Relaxed surfaces of Zr4AlSi (I422)

Miller indices refer to the conventional cell with roughly a = 6.7 Å, c = 5.4 Å. A slab's termination, or an adsorbate's site, needn't be the most stable one. Unless it was free, the lattice is the bulk crystal's, which may come from another functional.

A (101) slab with NH added as an adsorbate (Al2HNSi2Zr8), relaxed in RPBE with the first 6 atoms held:
14
Lattice="5.4933 0 0 1.3321 5.3293 0 0 0 22.1387" pbc="T T F"
Zr 1.435 4.348 6.439
Al 4.238 3.3 6.529
Zr 2.783 0.821 7.198
Zr 5.618 1.427 8.362
Si 5.493 4.289 8.763
Zr 2.747 3.475 9.164
Zr 2.824 0.817 10.518
Al 0.061 0.025 10.894
Zr 5.394 2.894 11.302
Zr 2.755 3.517 12.644
Si 1.374 1.022 12.971
Zr 4.052 0.202 13.284
N 4.693 3.557 13.528
H 5.139 3.002 14.272

A (101) slab with NH added as an adsorbate (Al2HNSi2Zr8), relaxed in RPBE with the first 6 atoms held:
14
Lattice="5.4933 0 0 1.3321 5.3293 0 0 0 22.1387" pbc="T T F"
Zr 3.987 0.164 6.43
Si 1.274 0.931 6.668
Zr 2.674 3.412 7.145
Zr 5.369 2.862 8.362
Al 0 0 8.763
Zr 2.747 0.815 9.164
Zr 2.686 3.466 10.54
Si 5.445 4.26 10.893
Zr 5.575 1.425 11.294
Zr 2.704 0.741 12.576
Al 4.113 3.249 13.073
Zr 1.375 4.166 13.26
N 0.815 0.767 13.525
H 0.393 1.325 14.282

A (101) slab with NH2 added as an adsorbate (Al2H2NSi2Zr8), relaxed in RPBE with the first 6 atoms held:
15
Lattice="5.4933 0 0 1.3321 5.3293 0 0 0 22.1387" pbc="T T F"
Zr 3.987 0.164 6.43
Si 1.274 0.931 6.668
Zr 2.674 3.412 7.145
Zr 5.369 2.862 8.362
Al 0 0 8.763
Zr 2.747 0.815 9.164
Zr 2.684 3.501 10.611
Si 5.439 4.317 10.915
Zr 5.572 1.446 11.187
Zr 2.673 0.772 12.623
Al 4.267 3.217 13.066
Zr 1.393 4.534 13.328
N 1.394 0.475 14.585
H 0.948 1.342 14.901
H 1.942 0.095 15.362

A (101) slab with NH2 added as an adsorbate (Al2H2NSi2Zr8), relaxed in RPBE with the first 6 atoms held:
15
Lattice="5.4933 0 0 1.3321 5.3293 0 0 0 22.1387" pbc="T T F"
Zr 1.435 4.348 6.439
Al 4.238 3.3 6.529
Zr 2.783 0.821 7.198
Zr 5.618 1.427 8.362
Si 5.493 4.289 8.763
Zr 2.747 3.475 9.164
Zr 2.817 0.818 10.542
Al 1.401 5.313 10.91
Zr 5.397 2.879 11.241
Zr 2.786 3.492 12.716
Si 1.283 1.064 12.947
Zr 4.037 0.008 13.312
N 4.143 3.934 14.573
H 4.652 3.118 14.926
H 3.602 4.333 15.349

A (101) slab with NH2 added as an adsorbate (Al2H2NSi2Zr8), relaxed in RPBE with the first 6 atoms held:
15
Lattice="5.4933 0 0 1.3321 5.3293 0 0 0 22.1387" pbc="T T F"
Zr 1.435 4.348 6.439
Al 4.238 3.3 6.529
Zr 2.783 0.821 7.198
Zr 5.618 1.427 8.362
Si 5.493 4.289 8.763
Zr 2.747 3.475 9.164
Zr 2.823 0.837 10.509
Al 1.396 5.321 10.892
Zr 5.364 2.897 11.293
Zr 2.592 3.553 12.822
Si 1.343 1.051 12.886
Zr 4.13 0.077 13.304
N 1.257 4.13 14.655
H 6.29 3.32 15.079
H 1.772 4.632 15.386

A (211) slab with NH added as an adsorbate (Al3HNSi3Zr12), relaxed in RPBE with the first 9 atoms held:
20
Lattice="5.4933 0 0 1.4971 8.5291 0 0 0 21.5988" pbc="T T F"
Al 5.65 7.775 6.162
Zr 1.393 3.083 6.649
Zr 4.241 5.278 6.85
Zr 2.947 8.238 7.086
Zr 4.252 1.942 7.379
Si 1.473 5.841 7.561
Al 2.829 3.899 8.89
Zr 5.534 7.794 9.14
Zr 1.415 1.441 9.457
Zr 5.582 4.354 9.582
Zr 2.971 6.588 9.849
Si 4.14 1.941 10.186
Al 1.526 8.457 11.611
Zr 2.865 3.963 11.82
Zr 5.635 6.032 12.011
Zr 2.761 0.613 12.269
Zr 5.721 2.664 12.345
Si 2.998 6.57 12.668
N 2.151 2.413 13.32
H 2.343 2.625 14.31

A (211) slab with NH added as an adsorbate (Al3HNSi3Zr12), relaxed in RPBE with the first 9 atoms held:
20
Lattice="5.4933 0 0 1.4971 8.5291 0 0 0 21.5988" pbc="T T F"
Si 2.928 6.565 6.348
Zr 5.605 2.774 6.676
Zr 2.742 0.571 6.861
Zr 5.578 6.099 7.009
Zr 2.808 3.942 7.334
Al 1.515 8.512 7.466
Si 4.161 1.95 8.89
Zr 2.953 6.584 9.14
Zr 5.576 4.408 9.457
Zr 1.384 1.498 9.582
Zr 5.543 7.784 9.872
Al 2.853 3.904 10.176
Si 1.479 5.877 11.527
Zr 4.21 1.902 11.752
Zr 2.9 8.308 11.957
Zr 4.242 5.237 12.281
Zr 1.307 3.208 12.403
Al 5.607 7.763 12.859
N 4.835 3.436 13.314
H 4.657 3.17 14.293

A (211) slab with NH2 added as an adsorbate (Al3H2NSi3Zr12), relaxed in RPBE with the first 9 atoms held:
21
Lattice="5.4933 0 0 1.4971 8.5291 0 0 0 21.5988" pbc="T T F"
Si 2.928 6.565 6.348
Zr 5.605 2.774 6.676
Zr 2.742 0.571 6.861
Zr 5.578 6.099 7.009
Zr 2.808 3.942 7.334
Al 1.515 8.512 7.466
Si 4.161 1.95 8.89
Zr 2.953 6.584 9.14
Zr 5.576 4.408 9.457
Zr 1.396 1.473 9.592
Zr 5.556 7.797 9.894
Al 2.85 3.901 10.202
Si 1.441 5.857 11.515
Zr 4.311 1.863 11.66
Zr 2.895 8.256 11.997
Zr 4.149 5.167 12.422
Zr 1.47 3.216 12.535
Al 5.605 7.724 12.889
N 2.918 4.121 14.056
H 3.424 3.474 14.67
H 2.459 4.807 14.67

A (211) slab with NH2 added as an adsorbate (Al3H2NSi3Zr12), relaxed in RPBE with the first 9 atoms held:
21
Lattice="5.4933 0 0 1.4971 8.5291 0 0 0 21.5988" pbc="T T F"
Al 5.65 7.775 6.162
Zr 1.393 3.083 6.649
Zr 4.241 5.278 6.85
Zr 2.947 8.238 7.086
Zr 4.252 1.942 7.379
Si 1.473 5.841 7.561
Al 2.829 3.899 8.89
Zr 5.534 7.794 9.14
Zr 1.415 1.441 9.457
Zr 5.579 4.359 9.615
Zr 2.97 6.582 9.869
Si 4.152 1.937 10.219
Al 1.498 8.464 11.577
Zr 2.834 3.999 11.702
Zr 5.581 6.067 12.076
Zr 2.714 0.649 12.361
Zr 5.719 2.655 12.475
Si 2.927 6.57 12.694
N 1.544 1.685 14.067
H 1.065 1.017 14.681
H 2.092 2.306 14.672

A (211) slab with NH2 added as an adsorbate (Al3H2NSi3Zr12), relaxed in RPBE with the first 9 atoms held:
21
Lattice="5.4933 0 0 1.4971 8.5291 0 0 0 21.5988" pbc="T T F"
Si 2.928 6.565 6.348
Zr 5.605 2.774 6.676
Zr 2.742 0.571 6.861
Zr 5.578 6.099 7.009
Zr 2.808 3.942 7.334
Al 1.515 8.512 7.466
Si 4.161 1.95 8.89
Zr 2.953 6.584 9.14
Zr 5.576 4.408 9.457
Zr 1.393 1.487 9.579
Zr 5.55 7.786 9.879
Al 2.839 3.915 10.212
Si 1.485 5.872 11.51
Zr 4.262 1.892 11.643
Zr 2.867 8.274 11.991
Zr 4.265 5.184 12.382
Zr 1.307 3.183 12.514
Al 5.579 7.798 12.852
N 5.476 4.198 14.075
H 4.956 3.584 14.709
H 5.97 4.882 14.66

A (112) slab with NH added as an adsorbate (Al4HNSi4Zr16), relaxed in RPBE with the first 13 atoms held:
26
Lattice="5.4933 0 0 0 9.5621 0 0 0 23.5231" pbc="T T F"
Zr 2.72 2.302 6.539
Al 1.205 4.754 6.755
Si 1.342 0.016 7.06
Zr 4.013 5.652 7.085
Zr 4.097 8.786 7.13
Zr 5.412 2.369 7.834
Zr 1.399 7.134 8.404
Zr 2.733 3.911 9.2
Si 5.469 4.787 9.3
Zr 2.844 0.937 9.372
Al 0.093 9.539 9.422
Zr 4.029 7.185 9.96
Zr 0.132 2.404 11.063
Al 4.06 4.759 11.617
Si 4.235 0.007 11.68
Zr 1.304 5.707 11.669
Zr 1.474 8.674 11.772
Zr 2.734 2.359 12.591
Zr 4.233 7.181 13.153
Zr 0.025 3.979 13.909
Si 2.81 4.821 13.959
Zr 0.188 0.709 14.068
Al 2.935 0.008 14.316
Zr 1.433 7.212 14.54
N 1.374 9.174 15.502
H 1.454 9.38 16.506

A (112) slab with NH added as an adsorbate (Al4HNSi4Zr16), relaxed in RPBE with the first 13 atoms held:
26
Lattice="5.4933 0 0 0 9.5621 0 0 0 23.5231" pbc="T T F"
Zr 2.72 2.302 6.539
Al 1.205 4.754 6.755
Si 1.342 0.016 7.06
Zr 4.013 5.652 7.085
Zr 4.097 8.786 7.13
Zr 5.412 2.369 7.834
Zr 1.399 7.134 8.404
Zr 2.733 3.911 9.2
Si 5.469 4.787 9.3
Zr 2.844 0.937 9.372
Al 0.093 9.539 9.422
Zr 4.029 7.185 9.96
Zr 0.132 2.404 11.063
Al 4.07 4.712 11.613
Zr 1.342 5.734 11.626
Si 4.173 0.059 11.724
Zr 1.449 8.709 11.808
Zr 2.697 2.364 12.825
Zr 4.263 7.164 13.069
Si 2.862 4.934 13.943
Zr 0.132 0.836 14.028
Zr 0.088 4.051 13.975
Al 2.967 9.422 14.253
Zr 1.353 7.114 14.476
N 1.119 2.445 14.876
H 1.736 2.527 15.691

A (112) slab with NH2 added as an adsorbate (Al4H2NSi4Zr16), relaxed in RPBE with the first 13 atoms held:
27
Lattice="5.4933 0 0 0 9.5621 0 0 0 23.5231" pbc="T T F"
Zr 2.72 2.302 6.539
Al 1.205 4.754 6.755
Si 1.342 0.016 7.06
Zr 4.013 5.652 7.085
Zr 4.097 8.786 7.13
Zr 5.412 2.369 7.834
Zr 1.399 7.134 8.404
Zr 2.733 3.911 9.2
Si 5.469 4.787 9.3
Zr 2.844 0.937 9.372
Al 0.093 9.539 9.422
Zr 4.029 7.185 9.96
Zr 0.132 2.404 11.063
Al 4.098 4.774 11.606
Zr 1.338 5.738 11.617
Si 4.19 0.008 11.735
Zr 1.428 8.69 11.797
Zr 2.737 2.37 12.495
Zr 4.258 7.155 13.162
Si 2.812 4.809 13.904
Zr 0.129 0.915 14.048
Zr 0.084 4.039 13.989
Al 2.926 9.532 14.166
Zr 1.439 7.09 14.468
N 5.488 2.49 15.661
H 4.639 2.473 16.232
H 0.796 2.522 16.299
